Relaxed structures from a DFT study of interstitial H in amorphous In-Ga-Zn oxide (In:Ga:Zn = 3:1:2)

They can include metastable forms and reference structures, such as a clean host or a free molecule. Learned potentials proposed many of the starting structures, and made any amorphous part.

A periodic cell (Ga12In36O96Zn24), relaxed in r2SCAN:
168
Lattice="12.9662 0 0 0 12.9662 0 0 0 12.9662" pbc="T T T"
Zn 4.539 7.036 0.045
Ga 0.649 0.435 0.07
O 6.744 8.624 0.086
Ga 8.889 11.764 0.234
In 10.524 2.009 0.393
O 8.754 3 0.533
In 12.139 5.428 0.609
Zn 7.32 1.745 0.778
O 1.002 4.476 0.846
Zn 3.939 0.004 0.882
O 5.946 5.838 0.902
Zn 8.687 4.81 1.071
O 4.93 11.162 1.065
O 12.574 12.276 1.119
O 2.106 0.452 1.179
In 10.875 9.366 1.244
O 7.523 12.804 1.227
Zn 4.886 4.318 1.493
In 0.72 10.572 1.511
O 9.101 8.241 1.614
O 11.812 7.335 1.741
In 3.513 9.709 1.702
O 6.092 2.821 1.832
O 4.526 7.961 1.835
O 1.563 8.537 1.821
O 10.586 4.81 1.889
In 6.87 7.614 1.892
O 9.717 11.183 1.873
O 10.37 1.373 2.47
Ga 1.701 4.202 2.549
O 3.397 4.974 2.633
O 8.159 5.852 2.611
In 6.121 11.917 2.632
O 4.373 0.448 2.793
In 10.064 6.804 2.849
Zn 0.473 7.344 2.879
O 6.989 9.838 2.935
O 12.028 10.24 2.901
O 2.293 10.984 2.927
In 11.353 12.397 2.879
Zn 10.302 3.308 3.041
In 2.07 0.477 3.249
O 0.523 5.436 3.332
O 1.468 2.592 3.424
In 5.465 2.01 3.612
In 3.986 6.738 3.591
Zn 8.797 1.013 3.701
In 8.937 10.234 3.658
O 6.109 7.032 3.837
O 6.935 0.489 4.043
In 7.077 5.029 4.142
O 12.954 0.137 4.183
O 8.638 3.075 4.193
Zn 1.99 9.565 4.346
O 9.702 12.231 4.34
O 10.001 8.539 4.374
O 11.461 3.378 4.636
O 5.47 3.814 4.59
O 10.779 5.92 4.583
O 3.793 8.685 4.602
O 5.257 11.186 4.584
Zn 12.914 2.07 4.653
Ga 12.38 4.997 4.72
O 0.554 8.228 4.678
In 5.977 9.118 4.665
Zn 11.841 9.345 4.671
O 2.623 0.47 5.245
O 3.623 6.139 5.585
O 7.798 10.415 5.569
O 1.718 10.782 5.834
In 3.614 11.693 5.81
In 6.746 12.245 5.793
In 9.588 3.805 5.887
O 8.073 5.529 5.889
O 11.628 10.647 6.064
O 0.309 5.59 6.183
In 10.148 7.029 6.189
In 4.235 4.316 6.334
In 0.226 12.201 6.264
Ga 0.525 7.385 6.396
In 9.977 11.918 6.447
O 0.271 2.515 6.519
O 6.19 8.06 6.506
O 4.337 2.253 6.729
O 8.305 0.21 6.775
In 2.223 1.855 6.833
In 4.037 7.893 6.751
O 11.84 8.008 6.953
O 11.516 0.142 7.15
O 5.128 12.532 7.071
O 10.412 5.143 7.205
Ga 7.087 6.486 7.205
Zn 7.87 9.411 7.236
O 3.874 10.071 7.324
O 1.945 7.985 7.401
O 5.683 5.178 7.518
O 8.753 7.718 7.476
O 9.85 2.567 7.646
O 2.396 3.907 7.6
Zn 1.954 9.971 7.724
Zn 11.874 1.894 7.837
Zn 0.489 4.551 7.807
O 1.433 0.226 7.877
O 9.53 10.501 8.07
Ga 8.666 1.249 8.231
In 11.523 9.719 8.16
In 5.302 1.331 8.321
O 0.358 10.716 8.352
O 7.168 2.24 8.703
O 6.736 10.051 8.729
Ga 10.362 4.261 8.802
O 4.362 7.553 8.831
In 4.891 11.095 8.863
O 12.111 3.633 8.97
O 0.509 6.205 9.093
O 7.161 6.619 9.108
Zn 2.677 3.486 9.439
Zn 9.076 7.327 9.421
In 5.247 5.608 9.523
In 2.37 7.08 9.452
O 9.024 0.033 9.605
In 0.4 12.419 9.568
O 5.873 12.743 9.602
O 3.926 1.985 9.842
O 11.876 1.136 9.918
O 10.455 5.967 9.852
O 11.434 8.544 9.926
In 8.382 10.858 9.865
O 2.989 11.486 9.852
O 3.263 5.239 10.124
Ga 12.117 6.833 10.146
In 6.183 8.383 10.052
O 9.234 3.595 10.181
O 11.499 11.469 10.264
Ga 7.551 2.964 10.374
O 8.311 8.761 10.509
Ga 10.566 0.041 10.636
O 1.891 8.746 10.601
Zn 3.152 0.281 10.757
O 6.216 4.178 10.827
O 1.527 3.293 10.95
O 4.908 9.915 10.944
In 12.527 2.877 10.952
Ga 3.03 10.115 11.107
O 5.478 6.861 11.283
Zn 11.446 9.892 11.341
O 1.31 0.038 11.358
Zn 6.38 12.918 11.423
Zn 9.77 4.997 11.473
O 6.935 1.808 11.706
In 4.907 2.566 11.678
O 7.533 11.41 11.799
O 12.748 6.632 11.904
O 4.555 0.498 12.135
Zn 6.793 5.696 12.101
O 11.252 4.026 12.198
In 2.287 4.797 12.16
O 9.916 0.194 12.376
O 8.633 6.12 12.484
Zn 8.583 8.429 12.467
O 9.8 10.087 12.459
O 2.705 6.762 12.568
In 1.18 8.146 12.594
Zn 6 10.306 12.6
O 12.473 1.818 12.808
O 3.868 3.71 12.93
O 12.573 9.547 12.903
O 2.448 10.169 12.869

A periodic cell (Ga12HIn36O96Zn24, charge +1), relaxed in r2SCAN:
169
Lattice="12.9662 0 0 0 12.9662 0 0 0 12.9662" pbc="T T T"
Zn 4.519 7.012 0.044
Ga 0.677 0.477 0.147
O 6.822 8.663 0.107
Ga 8.94 11.753 0.211
In 10.524 2.03 0.386
O 8.762 3.067 0.446
Zn 7.331 1.808 0.726
In 12.123 5.415 0.658
Zn 3.966 0.108 0.929
O 0.997 4.477 0.867
O 5.938 5.847 0.904
O 4.926 11.209 1.041
Zn 8.711 4.846 1.102
O 2.139 0.537 1.238
O 12.622 12.277 1.15
In 10.899 9.346 1.26
O 7.631 12.887 1.368
Zn 4.875 4.329 1.516
In 0.739 10.56 1.538
In 3.53 9.725 1.704
O 6.064 2.8 1.781
O 11.77 7.321 1.776
O 4.523 7.969 1.815
O 1.565 8.517 1.838
O 9.753 11.229 1.823
O 10.574 4.776 1.938
In 6.844 7.655 1.903
O 9.109 8.438 1.962
O 10.319 1.324 2.428
Ga 1.686 4.208 2.58
O 3.368 5.012 2.615
O 8.148 5.964 2.556
In 6.032 11.894 2.677
O 4.373 0.491 2.867
In 10.066 6.801 2.946
Zn 0.457 7.337 2.9
O 6.896 9.864 2.924
O 12.043 10.22 2.924
O 2.316 10.979 2.943
In 11.394 12.354 2.894
Zn 8.684 0.429 3.088
Zn 10.158 3.228 3.066
In 2.09 0.526 3.301
O 0.474 5.423 3.35
O 1.471 2.612 3.485
In 5.592 2.034 3.627
In 3.968 6.748 3.601
In 8.919 10.055 3.569
O 6.085 7.055 3.843
O 6.95 0.422 4.046
O 8.491 3.377 4.126
In 7.092 5.089 4.123
O 12.952 0.147 4.172
Zn 1.982 9.556 4.349
O 9.679 12.033 4.27
O 5.454 3.864 4.542
O 10.063 8.508 4.534
O 11.39 3.332 4.628
O 3.773 8.679 4.622
O 5.189 11.164 4.605
Zn 12.855 2.062 4.665
Ga 12.344 4.938 4.736
O 10.716 5.843 4.668
O 0.55 8.222 4.695
In 5.962 9.104 4.696
Zn 11.857 9.371 4.723
O 2.487 0.398 5.349
O 7.734 10.328 5.524
O 3.607 6.134 5.594
In 9.518 3.927 5.817
In 3.573 11.644 5.831
In 6.699 12.174 5.784
O 8.054 5.647 5.887
O 1.669 10.761 5.853
O 11.668 10.699 6.112
O 0.245 5.588 6.2
In 10.16 7.058 6.243
In 4.282 4.329 6.322
In 0.215 12.252 6.254
Ga 0.517 7.373 6.402
In 9.96 11.893 6.377
O 0.333 2.642 6.473
O 6.155 8.055 6.547
O 4.364 2.248 6.692
In 2.254 1.919 6.798
In 4.018 7.872 6.773
O 8.217 0 6.879
O 11.399 0.389 6.877
H 10.398 1.66 6.954
O 11.862 8.021 7.013
O 5.074 12.528 7.078
Ga 7.078 6.509 7.232
Zn 7.884 9.424 7.229
O 9.742 2.323 7.349
O 10.326 5.108 7.265
O 1.934 7.943 7.43
O 3.833 10.06 7.366
O 5.701 5.168 7.549
O 8.763 7.749 7.525
O 2.455 3.93 7.626
Zn 1.906 9.906 7.71
Zn 0.541 4.549 7.797
O 1.142 0.48 7.968
Zn 12.357 1.735 7.993
O 9.553 10.527 8.061
Ga 8.562 1.137 8.243
In 11.536 9.748 8.193
In 5.298 1.334 8.313
O 0.373 10.784 8.333
O 7.175 2.251 8.695
O 6.714 10.08 8.697
Ga 10.486 4.372 8.884
O 4.36 7.55 8.857
In 4.868 11.119 8.864
O 12.15 3.582 8.962
O 7.169 6.628 9.133
O 0.533 6.163 9.165
Zn 9.079 7.347 9.434
Zn 2.706 3.489 9.461
In 2.387 7.067 9.516
O 9.051 0.024 9.638
In 5.269 5.612 9.552
O 5.92 12.742 9.586
In 0.529 12.327 9.706
In 8.344 10.898 9.824
O 3.971 1.995 9.861
O 10.489 6.009 9.908
O 11.476 8.559 9.944
O 2.95 11.555 9.881
O 11.949 1.103 9.951
In 6.158 8.405 10.008
O 9.297 3.587 10.115
O 3.301 5.223 10.161
Ga 12.162 6.862 10.199
O 11.553 11.454 10.289
Ga 7.601 2.99 10.356
O 8.288 8.818 10.453
Ga 10.617 0.028 10.639
O 1.879 8.784 10.591
Zn 3.193 0.336 10.834
O 6.293 4.211 10.855
O 4.905 9.962 10.936
In 12.552 2.872 10.986
O 1.55 3.274 10.963
Ga 3.029 10.138 11.116
O 5.506 6.904 11.301
Zn 11.462 9.879 11.367
Zn 6.392 12.934 11.413
O 1.369 0.068 11.456
Zn 9.759 4.994 11.502
O 6.984 1.813 11.672
In 4.965 2.617 11.689
O 7.554 11.443 11.844
O 12.74 6.651 11.966
Zn 6.829 5.758 12.13
O 4.613 0.548 12.177
O 11.257 4.033 12.196
In 2.282 4.784 12.185
O 9.951 0.192 12.367
Zn 8.584 8.422 12.365
O 8.685 6.218 12.489
O 2.705 6.769 12.492
O 9.813 9.996 12.471
In 1.192 8.155 12.613
Zn 6.011 10.31 12.606
O 12.482 1.835 12.846
O 3.88 3.721 12.935
O 12.59 9.555 12.93
O 2.453 10.162 12.88

A periodic cell (Ga12HIn36O96Zn24, charge +1), relaxed in HSE06:
169
Lattice="12.9662 0 0 0 12.9662 0 0 0 12.9662" pbc="T T T"
Zn 4.508 7.007 0.049
Ga 0.69 0.468 0.143
O 6.826 8.659 0.136
Ga 8.945 11.747 0.208
In 10.54 1.985 0.405
O 8.806 3.03 0.538
Zn 7.336 1.809 0.726
In 12.117 5.415 0.654
Zn 3.972 0.104 0.936
O 0.988 4.493 0.879
O 5.928 5.846 0.901
Zn 8.734 4.85 1.101
O 4.928 11.198 1.054
O 2.143 0.544 1.247
O 12.652 12.27 1.164
In 10.901 9.347 1.267
O 7.627 12.874 1.364
Zn 4.86 4.323 1.504
In 0.741 10.543 1.543
In 3.524 9.714 1.688
O 6.052 2.794 1.771
O 11.756 7.319 1.778
O 4.515 7.97 1.831
O 1.554 8.51 1.817
O 9.754 11.239 1.825
O 10.585 4.79 1.945
In 6.829 7.634 1.907
O 9.122 8.444 1.974
O 10.347 1.299 2.443
Ga 1.68 4.233 2.589
O 3.371 5.014 2.633
O 8.144 5.966 2.562
In 6.023 11.884 2.685
O 4.39 0.501 2.869
In 10.061 6.803 2.943
Zn 0.443 7.355 2.9
O 6.899 9.87 2.944
O 12.041 10.221 2.918
O 2.321 10.942 2.927
In 11.417 12.343 2.899
Zn 8.706 0.362 3.064
Zn 10.149 3.221 3.061
In 2.1 0.575 3.3
O 0.479 5.442 3.368
O 1.458 2.63 3.473
In 5.627 2.027 3.611
In 3.983 6.741 3.614
In 8.917 10.042 3.568
O 6.087 7.052 3.84
O 6.96 0.405 4.038
O 8.496 3.392 4.131
In 7.098 5.086 4.128
O 12.964 0.152 4.177
O 9.699 11.992 4.275
Zn 1.999 9.567 4.367
O 10.059 8.515 4.539
O 11.385 3.353 4.626
O 5.481 3.834 4.557
O 3.78 8.66 4.64
O 5.186 11.165 4.609
Zn 12.848 2.075 4.658
Ga 12.328 4.959 4.731
O 10.705 5.865 4.668
O 0.551 8.241 4.699
In 5.955 9.106 4.696
Zn 11.848 9.379 4.727
O 2.529 0.434 5.327
O 7.717 10.32 5.526
O 3.638 6.121 5.601
In 9.512 3.928 5.816
In 3.589 11.68 5.833
In 6.708 12.167 5.774
O 8.03 5.628 5.896
O 1.69 10.808 5.853
O 11.685 10.705 6.125
O 0.223 5.603 6.2
In 10.16 7.064 6.244
In 0.208 12.263 6.248
In 4.296 4.32 6.33
Ga 0.51 7.383 6.397
In 9.972 11.879 6.38
O 0.333 2.629 6.469
O 6.143 8.051 6.537
O 4.342 2.259 6.73
In 2.242 1.921 6.798
In 4.015 7.873 6.768
O 11.391 0.383 6.865
H 10.374 1.647 6.93
O 8.228 12.933 6.876
O 11.854 8.031 7.003
O 5.1 12.539 7.069
Ga 7.059 6.506 7.225
Zn 7.878 9.418 7.228
O 9.72 2.304 7.32
O 10.304 5.108 7.257
O 1.932 7.958 7.413
O 3.841 10.082 7.358
O 8.755 7.74 7.511
O 2.44 3.918 7.631
O 5.69 5.164 7.567
Zn 1.913 9.927 7.694
Zn 0.537 4.554 7.791
O 1.136 0.466 7.95
Zn 12.34 1.736 7.98
O 9.574 10.517 8.07
Ga 8.558 1.115 8.229
In 11.552 9.744 8.195
In 5.283 1.335 8.319
O 0.377 10.775 8.36
O 7.169 2.217 8.691
O 6.72 10.089 8.709
O 4.347 7.558 8.845
Ga 10.485 4.393 8.88
In 4.872 11.116 8.857
O 12.133 3.587 8.959
O 7.145 6.649 9.122
O 0.524 6.187 9.156
Zn 9.058 7.346 9.421
Zn 2.712 3.505 9.473
In 2.378 7.07 9.491
O 9.054 0.003 9.627
In 5.254 5.63 9.555
O 5.859 12.752 9.598
In 0.526 12.338 9.703
In 8.358 10.877 9.823
O 11.941 1.113 9.945
O 3.969 2.005 9.87
O 10.487 6.023 9.902
O 11.493 8.573 9.945
O 2.968 11.534 9.89
In 6.151 8.408 9.999
O 9.273 3.612 10.089
O 3.293 5.25 10.155
Ga 12.161 6.874 10.204
Ga 7.583 3.005 10.325
O 11.574 11.473 10.313
O 8.28 8.815 10.458
Ga 10.616 0.03 10.632
O 1.903 8.752 10.609
Zn 3.219 0.314 10.838
O 6.274 4.213 10.831
O 4.916 9.948 10.936
In 12.54 2.872 10.983
O 1.515 3.328 10.954
Ga 3.041 10.116 11.114
O 5.501 6.919 11.295
O 1.378 0.073 11.443
Zn 11.474 9.887 11.376
Zn 6.413 12.953 11.401
Zn 9.771 4.988 11.487
O 6.989 1.841 11.666
In 4.966 2.615 11.682
O 7.562 11.442 11.833
O 12.725 6.659 11.971
Zn 6.812 5.762 12.123
O 4.628 0.56 12.188
O 11.262 4.029 12.195
In 2.273 4.784 12.196
O 9.947 0.188 12.357
Zn 8.573 8.437 12.374
O 8.673 6.177 12.487
O 2.689 6.75 12.534
O 9.819 9.992 12.483
In 1.19 8.146 12.614
Zn 6.018 10.306 12.609
O 12.477 1.81 12.825
O 3.88 3.725 12.908
O 12.591 9.547 12.942
O 2.463 10.15 12.872

A periodic cell (Ga12HIn36O96Zn24, charge +1), relaxed in r2SCAN:
169
Lattice="12.9662 0 0 0 12.9662 0 0 0 12.9662" pbc="T T T"
Zn 4.563 7.016 0.008
Ga 0.644 0.439 0.083
O 6.778 8.629 0.13
Ga 8.929 11.773 0.246
In 10.532 2.106 0.412
O 8.728 3.073 0.437
In 12.144 5.405 0.655
Zn 7.314 1.82 0.787
O 1.021 4.459 0.828
Zn 3.923 0.023 0.916
O 5.939 5.834 0.882
Zn 8.727 4.839 1.094
O 4.928 11.177 1.079
O 12.603 12.256 1.128
O 2.101 0.5 1.197
In 10.881 9.324 1.211
O 7.62 12.901 1.432
Zn 4.888 4.318 1.52
In 0.71 10.525 1.484
O 11.757 7.304 1.732
O 1.557 8.49 1.738
In 3.506 9.678 1.662
O 4.522 7.937 1.827
O 9.758 11.199 1.821
O 6.095 2.837 1.882
O 10.587 4.741 1.931
In 6.883 7.591 1.899
O 9.083 8.408 1.927
O 10.327 1.359 2.437
Ga 1.683 4.169 2.545
O 3.376 4.955 2.644
O 8.155 5.91 2.579
In 6.026 11.912 2.72
O 4.381 0.467 2.822
Zn 0.472 7.324 2.82
In 10.069 6.788 2.926
O 12.033 10.173 2.895
O 2.295 10.945 2.892
In 11.407 12.352 2.877
O 6.936 9.903 2.996
Zn 8.673 0.484 3.117
Zn 10.183 3.238 3.11
In 2.062 0.486 3.269
O 0.461 5.409 3.263
O 1.438 2.583 3.454
In 3.975 6.699 3.599
In 8.964 10.075 3.576
In 5.523 2.018 3.677
O 6.089 7.023 3.834
O 6.927 0.443 4.097
O 12.963 0.095 4.203
O 8.555 3.39 4.249
In 7.141 5.045 4.168
O 9.706 12.104 4.212
Zn 1.976 9.58 4.323
O 10.027 8.459 4.476
O 11.449 3.311 4.649
O 5.485 3.846 4.625
O 10.742 5.83 4.644
O 0.624 8.172 4.611
O 3.759 8.654 4.606
In 5.889 9.083 4.613
Zn 12.899 2.016 4.708
Ga 12.364 4.944 4.681
Zn 11.865 9.256 4.685
O 5.23 11.15 4.703
O 2.657 0.467 5.249
O 3.678 6.131 5.622
O 7.994 10.505 5.669
O 1.659 10.751 5.838
In 9.666 3.825 5.904
O 8.085 5.849 5.889
In 3.553 11.681 5.887
In 6.737 12.212 5.855
O 0.393 5.469 6.114
O 11.525 10.57 6.059
In 10.062 7.034 6.212
In 4.201 4.262 6.341
Ga 0.611 7.269 6.297
In 9.891 11.895 6.309
In 0.131 12.12 6.31
O 6.2 8.091 6.487
O 0.267 2.459 6.572
O 4.35 2.207 6.777
In 3.988 7.924 6.753
O 11.935 7.877 6.795
O 8.267 0.174 6.875
In 2.221 1.788 6.866
O 11.416 0.139 7.067
Ga 6.883 6.405 7.146
O 5.095 12.513 7.148
Zn 7.754 9.275 7.161
O 10.304 5.191 7.274
O 1.938 7.925 7.397
O 3.777 10.056 7.378
O 2.397 3.856 7.604
O 5.666 5.071 7.571
O 9.351 8.339 7.641
O 9.867 2.594 7.667
Zn 1.831 9.906 7.737
Zn 0.49 4.513 7.8
O 1.408 0.133 7.872
Zn 11.847 1.857 7.856
In 11.427 9.474 8.013
Ga 8.699 1.28 8.253
O 0.211 10.659 8.333
In 5.379 1.296 8.355
O 9.779 10.904 8.397
O 6.694 10.074 8.591
O 7.189 2.257 8.753
O 4.4 7.516 8.808
Ga 10.348 4.289 8.851
O 7.274 6.762 8.918
In 4.853 11.11 8.865
H 10.369 11.508 8.897
O 12.101 3.672 8.983
O 0.539 6.163 9.126
Zn 2.717 3.452 9.432
Zn 9.175 7.508 9.423
In 2.397 7.043 9.469
In 5.3 5.6 9.563
In 0.379 12.367 9.581
O 6.137 12.603 9.615
O 9.034 0.166 9.714
O 3.988 1.935 9.848
In 8.071 11.115 9.846
O 11.888 1.169 9.888
O 10.442 6.002 9.888
O 11.438 8.513 9.912
O 3.018 11.535 9.884
In 6.185 8.409 9.957
O 3.319 5.197 10.111
O 9.256 3.608 10.242
Ga 12.137 6.799 10.166
Ga 7.593 2.943 10.438
O 8.222 8.929 10.448
O 11.508 11.573 10.386
O 1.916 8.773 10.53
Ga 10.589 0.151 10.739
Zn 3.094 0.327 10.803
In 12.552 2.901 10.941
O 1.573 3.252 10.948
O 6.281 4.2 10.864
O 4.939 9.922 10.932
Ga 3.053 10.122 11.091
O 5.594 6.882 11.246
Zn 11.413 9.894 11.288
O 1.283 0.019 11.369
Zn 9.784 5.049 11.51
Zn 6.29 12.933 11.504
O 6.901 1.804 11.749
In 4.905 2.604 11.687
O 12.78 6.597 11.92
O 7.502 11.474 11.938
In 2.287 4.798 12.147
Zn 6.866 5.712 12.135
O 4.518 0.526 12.159
O 11.267 4.041 12.211
Zn 8.539 8.475 12.346
O 9.898 0.255 12.447
O 2.754 6.785 12.421
O 8.69 6.244 12.52
In 1.189 8.145 12.53
O 9.798 10.011 12.457
Zn 5.993 10.281 12.634
O 12.452 1.798 12.769
O 2.462 10.163 12.84
O 3.875 3.738 12.942
O 12.57 9.532 12.856

A periodic cell (Ga12HIn36O96Zn24, charge +1), relaxed in HSE06:
169
Lattice="12.9662 0 0 0 12.9662 0 0 0 12.9662" pbc="T T T"
Zn 4.546 7.01 0.016
Ga 0.658 0.432 0.084
O 6.776 8.626 0.161
Ga 8.935 11.767 0.244
In 10.55 2.063 0.426
O 8.772 3.035 0.531
In 12.136 5.406 0.646
Zn 7.319 1.816 0.78
O 1.011 4.476 0.84
Zn 3.932 0.028 0.93
O 5.927 5.83 0.877
Zn 8.752 4.84 1.093
O 4.929 11.168 1.1
O 12.629 12.248 1.137
O 2.106 0.507 1.212
In 10.884 9.323 1.215
O 7.621 12.887 1.429
Zn 4.872 4.308 1.506
In 0.711 10.509 1.487
In 3.498 9.67 1.65
O 11.747 7.302 1.73
O 1.544 8.486 1.721
O 4.508 7.939 1.841
O 9.759 11.2 1.821
O 6.068 2.816 1.856
O 10.601 4.759 1.94
In 6.875 7.553 1.895
O 9.089 8.401 1.913
O 10.358 1.342 2.449
Ga 1.68 4.188 2.553
O 8.154 5.903 2.59
O 3.378 4.955 2.656
In 6.023 11.909 2.73
O 4.396 0.474 2.839
Zn 0.457 7.338 2.821
In 10.064 6.793 2.922
O 12.032 10.172 2.886
O 2.296 10.913 2.878
In 11.431 12.34 2.881
O 6.947 9.925 3.03
Zn 8.699 0.429 3.096
Zn 10.178 3.238 3.102
In 2.067 0.524 3.276
O 0.477 5.425 3.285
O 1.436 2.596 3.449
In 3.986 6.688 3.607
In 8.967 10.074 3.572
In 5.562 2.016 3.662
O 6.088 7.026 3.823
O 6.939 0.432 4.091
O 0.01 0.098 4.2
In 7.16 5.052 4.195
O 9.738 12.078 4.209
O 8.57 3.41 4.271
Zn 1.977 9.584 4.334
O 10.016 8.468 4.465
O 11.451 3.33 4.646
O 5.52 3.825 4.635
O 10.747 5.861 4.639
O 0.611 8.186 4.617
O 3.755 8.636 4.614
In 5.866 9.078 4.594
Zn 12.897 2.024 4.703
Ga 12.357 4.966 4.678
Zn 11.848 9.261 4.687
O 5.235 11.147 4.709
O 2.663 0.477 5.251
O 3.713 6.119 5.626
O 8.025 10.534 5.689
O 1.677 10.782 5.835
In 6.752 12.211 5.848
In 9.696 3.776 5.911
O 8.059 5.905 5.887
In 3.57 11.699 5.88
O 0.371 5.485 6.121
O 11.539 10.572 6.072
In 10.044 7.029 6.208
In 4.218 4.254 6.348
Ga 0.589 7.282 6.299
In 9.898 11.882 6.307
In 0.134 12.124 6.311
O 6.18 8.118 6.473
O 0.267 2.452 6.567
In 3.979 7.928 6.747
O 4.333 2.213 6.802
O 11.913 7.879 6.797
O 8.284 0.169 6.858
In 2.212 1.791 6.867
O 11.418 0.133 7.043
Ga 6.858 6.433 7.144
O 5.114 12.518 7.132
Zn 7.745 9.287 7.154
O 10.253 5.175 7.261
O 1.932 7.937 7.379
O 3.787 10.072 7.37
O 2.394 3.845 7.606
O 5.659 5.086 7.58
O 9.336 8.33 7.63
O 9.866 2.572 7.668
Zn 1.839 9.925 7.721
Zn 0.494 4.516 7.801
O 1.387 0.15 7.88
Zn 11.849 1.846 7.854
In 11.442 9.475 8.013
Ga 8.694 1.259 8.246
O 0.219 10.663 8.343
In 5.363 1.292 8.356
O 9.793 10.887 8.411
O 6.702 10.081 8.614
O 7.181 2.233 8.736
Ga 10.345 4.293 8.844
O 4.384 7.524 8.794
O 7.244 6.79 8.913
In 4.862 11.11 8.854
H 10.383 11.477 8.921
O 12.089 3.675 8.983
O 0.53 6.183 9.119
Zn 2.724 3.465 9.443
In 2.385 7.048 9.445
Zn 9.158 7.509 9.407
In 5.277 5.622 9.559
In 0.375 12.372 9.583
O 6.099 12.618 9.607
O 9.027 0.139 9.705
O 11.881 1.171 9.892
O 3.987 1.94 9.857
O 10.441 6.009 9.877
O 11.45 8.523 9.905
In 8.091 11.082 9.859
O 3.044 11.516 9.89
In 6.18 8.413 9.962
O 3.306 5.223 10.103
O 9.23 3.624 10.216
Ga 12.132 6.809 10.164
Ga 7.568 2.964 10.397
O 11.512 11.578 10.382
O 1.936 8.746 10.547
O 8.214 8.919 10.464
Ga 10.581 0.146 10.727
Zn 3.115 0.302 10.813
O 6.254 4.205 10.833
In 12.539 2.901 10.939
O 1.54 3.298 10.937
O 4.95 9.91 10.939
Ga 3.069 10.101 11.09
O 5.579 6.892 11.239
Zn 11.423 9.898 11.292
O 1.29 0.017 11.364
Zn 9.793 5.04 11.49
Zn 6.313 12.954 11.482
O 6.907 1.835 11.736
In 4.906 2.599 11.682
O 12.758 6.609 11.921
O 7.507 11.473 11.929
Zn 6.843 5.713 12.122
O 4.535 0.533 12.17
O 11.267 4.032 12.212
In 2.275 4.795 12.155
O 9.901 0.245 12.436
Zn 8.528 8.495 12.37
O 8.674 6.194 12.518
O 2.731 6.764 12.46
In 1.185 8.136 12.531
O 9.806 10.014 12.466
Zn 5.995 10.281 12.645
O 12.454 1.781 12.758
O 2.472 10.15 12.833
O 3.871 3.74 12.912
O 12.571 9.526 12.864
